Relaxed structures: Ag(111) on Y2SiO5(001) (X2 oxyorthosilicate structure)

The metal film is strained to fit the substrate, and the learned potential PET-MAD placed it. DFT then relaxed the substrate's upper half and the film's two nearest planes, with the rest of the film rigid.

The substrate's slab alone (40 O, 8 Si and 16 Y atoms), relaxed in r2SCAN+rVV10:
64
Lattice="-5.1204 -6.0694 0 10.7612 -6.0694 0 0 0 28.1121" pbc="T T F"
O 1.814 -6.316 5.5
O 9.755 -6.316 5.5
Y 4.06 -7.128 5.669
Y 1.24 -1.059 5.669
O 4.985 -9.04 5.752
O 2.164 -2.97 5.752
O -3.149 -5.138 6.25
O 4.791 -5.138 6.25
Y 3.616 -10.495 6.514
O -0.164 -7.99 6.462
O 7.777 -7.99 6.462
Y 0.795 -4.426 6.514
Si 1.278 -7.388 6.63
Si 9.219 -7.388 6.63
O 2.528 -8.464 6.711
O -0.293 -2.395 6.711
Y 6.379 -9.077 7.683
Si -2.506 -5.522 7.696
Si 5.435 -5.522 7.696
Y 3.559 -3.008 7.683
O -2.897 -7.14 7.769
O 5.044 -7.14 7.769
O -0.93 -5.231 7.824
O 7.011 -5.231 7.824
O 1.5 -6.542 8.027
O 9.441 -6.542 8.027
O 4.325 -9.807 8.432
O 1.505 -3.737 8.432
O -3.4 -4.798 8.832
O 4.541 -4.798 8.832
Y 3.204 -7.774 9.018
Y 0.383 -1.705 9.018
Y 0.479 -5.25 9.632
Y 8.42 -5.25 9.632
O -0.974 -8.387 9.757
O 6.967 -8.387 9.757
O 2.138 -9.334 10.244
O -0.683 -3.265 10.244
O 2.153 -6.521 10.629
O 10.094 -6.521 10.629
O 4.574 -7.855 10.864
Si -1.777 -7.601 10.92
Si 6.163 -7.601 10.92
O -1.372 -5.986 10.855
O 6.569 -5.986 10.855
O 1.754 -1.785 10.864
Y -2.737 -4.023 10.982
Y 5.204 -4.023 10.982
Si 5.205 -11.775 12.038
O 3.961 -10.69 11.966
Si 2.385 -5.705 12.038
O 1.14 -4.621 11.966
Y 2.85 -8.681 12.167
O -4.109 -5.124 12.223
O 3.832 -5.124 12.223
Y 0.029 -2.611 12.167
O -1.059 -8.02 12.324
O 6.882 -8.02 12.324
O -1.325 -4.092 12.905
O 6.616 -4.092 12.905
Y -0.396 -6.001 12.951
Y 7.545 -6.001 12.951
O 1.839 -6.786 13.157
O 9.78 -6.786 13.157

The strained film alone (52 Ag atoms), relaxed in r2SCAN+rVV10:
52
Lattice="-5.1204 -6.0694 0 10.7612 -6.0694 0 0 0 28.1121" pbc="T T F"
Ag 3.538 -10.169 15.447
Ag 6.376 -9.702 15.447
Ag -0.994 -8.302 15.447
Ag 1.843 -7.835 15.447
Ag 4.68 -7.368 15.447
Ag 7.517 -6.901 15.447
Ag 10.354 -6.434 15.447
Ag -2.69 -5.967 15.447
Ag 0.147 -5.5 15.447
Ag 2.984 -5.033 15.447
Ag 5.822 -4.567 15.447
Ag -1.548 -3.166 15.447
Ag 1.289 -2.699 15.447
Ag 5.137 -10.826 17.752
Ag 0.604 -8.959 17.752
Ag 3.442 -8.492 17.752
Ag 6.279 -8.025 17.752
Ag 9.116 -7.558 17.752
Ag -1.091 -6.624 17.752
Ag 1.746 -6.157 17.752
Ag 4.583 -5.691 17.752
Ag 7.42 -5.224 17.752
Ag -2.787 -4.29 17.752
Ag 0.05 -3.823 17.752
Ag 2.888 -3.356 17.752
Ag 1.192 -1.022 17.752
Ag 2.2 -9.61 20.041
Ag 5.037 -9.143 20.041
Ag 7.874 -8.676 20.041
Ag 0.504 -7.275 20.041
Ag 3.341 -6.808 20.041
Ag 6.178 -6.342 20.041
Ag 9.016 -5.875 20.041
Ag -4.029 -5.408 20.041
Ag -1.192 -4.941 20.041
Ag 1.646 -4.474 20.041
Ag 4.483 -4.007 20.041
Ag -0.05 -2.14 20.041
Ag 2.787 -1.673 20.041
Ag 3.71 -10.232 22.394
Ag 6.548 -9.765 22.394
Ag -0.822 -8.365 22.394
Ag 2.015 -7.898 22.394
Ag 4.852 -7.431 22.394
Ag 7.689 -6.964 22.394
Ag -2.518 -6.03 22.394
Ag 0.319 -5.563 22.394
Ag 3.156 -5.097 22.394
Ag 5.994 -4.63 22.394
Ag -1.376 -3.229 22.394
Ag 1.461 -2.762 22.394
Ag -0.235 -0.428 22.394
